Relaxed structures: Fm-3m SrO(100) on P43212 ZnP2(001)

2 cells of SrO(100) on 1 of ZnP2(001), with [010] along [100]; the film is strained by −2.2% and −2.2% in the plane and +1.4% along its normal. The learned potential PET-MAD placed the film on the substrate, for up to three pairs of terminations. DFT then relaxed up to 6 Å on each side of the interface, with the rest of the substrate held and the rest of the film rigid, and the same atoms of each slab alone.

The interface (14 O, 16 P, 14 Sr and 8 Zn atoms), relaxed in r2SCAN+rVV10:
52
Lattice="5.0366 0 0 0 5.0366 0 0 0 48" pbc="T T F"
P 3.63 1.012 6.72
Zn 2.032 4.403 7.127
P 0.034 0.035 8.115
P 2.632 2.392 8.069
P 0.971 1.59 9.313
Zn 4.339 3.268 9.459
Zn 1.743 0.681 11.312
P 3.431 4.037 11.466
P 2.56 2.422 12.695
P 4.995 4.94 12.66
P 4.124 1.519 13.889
Zn 0.775 3.2 14.043
Zn 3.2 0.775 15.904
P 1.519 4.124 16.058
P 2.422 2.56 17.252
P 4.94 4.995 17.286
P 4.041 3.424 18.485
Zn 0.685 1.742 18.627
Zn 3.267 4.323 20.497
P 1.578 0.959 20.631
P 5.029 0.097 21.85
P 2.462 2.56 21.887
P 1 3.603 23.042
Zn 4.31 1.902 23.279
O 4.171 1.787 25.316
Sr 1.689 1.843 25.573
Sr 4.208 4.347 25.587
O 1.736 4.425 25.962
O 1.687 1.852 28.241
O 4.219 4.346 28.235
Sr 4.207 1.832 28.256
Sr 1.696 4.362 28.292
Sr 1.694 1.84 30.864
O 4.212 1.84 30.864
O 1.694 4.358 30.864
Sr 4.212 4.358 30.864
O 1.694 1.84 33.474
Sr 4.212 1.84 33.474
Sr 1.694 4.358 33.474
O 4.212 4.358 33.474
Sr 1.694 1.84 36.084
O 4.212 1.84 36.084
O 1.694 4.358 36.084
Sr 4.212 4.358 36.084
O 1.692 1.839 38.687
Sr 4.212 1.839 38.693
Sr 1.693 4.358 38.693
O 4.211 4.357 38.687
O 4.211 1.833 41.199
O 1.692 4.352 41.199
Sr 1.693 1.837 41.282
Sr 4.211 4.355 41.282

The strained slab of Fm-3m SrO(100) alone (14 O and 14 Sr atoms), relaxed in r2SCAN+rVV10:
28
Lattice="5.0366 0 0 0 5.0366 0 0 0 28.8" pbc="T T F"
Sr 1.696 1.842 6.612
Sr 4.215 4.36 6.612
O 4.215 1.841 6.677
O 1.696 4.359 6.677
O 1.696 1.842 9.165
Sr 4.215 1.843 9.192
Sr 1.696 4.361 9.192
O 4.215 4.361 9.165
Sr 1.697 1.844 11.79
O 4.215 1.844 11.79
O 1.697 4.362 11.79
Sr 4.215 4.362 11.79
O 1.697 1.844 14.4
Sr 4.215 1.844 14.4
Sr 1.697 4.362 14.4
O 4.215 4.362 14.4
Sr 1.697 1.844 17.01
O 4.215 1.844 17.01
O 1.697 4.362 17.01
Sr 4.215 4.362 17.01
O 1.696 1.843 19.614
Sr 4.215 1.843 19.619
Sr 1.697 4.362 19.619
O 4.214 4.361 19.614
O 4.214 1.837 22.126
O 1.696 4.356 22.126
Sr 1.696 1.841 22.208
Sr 4.215 4.359 22.208
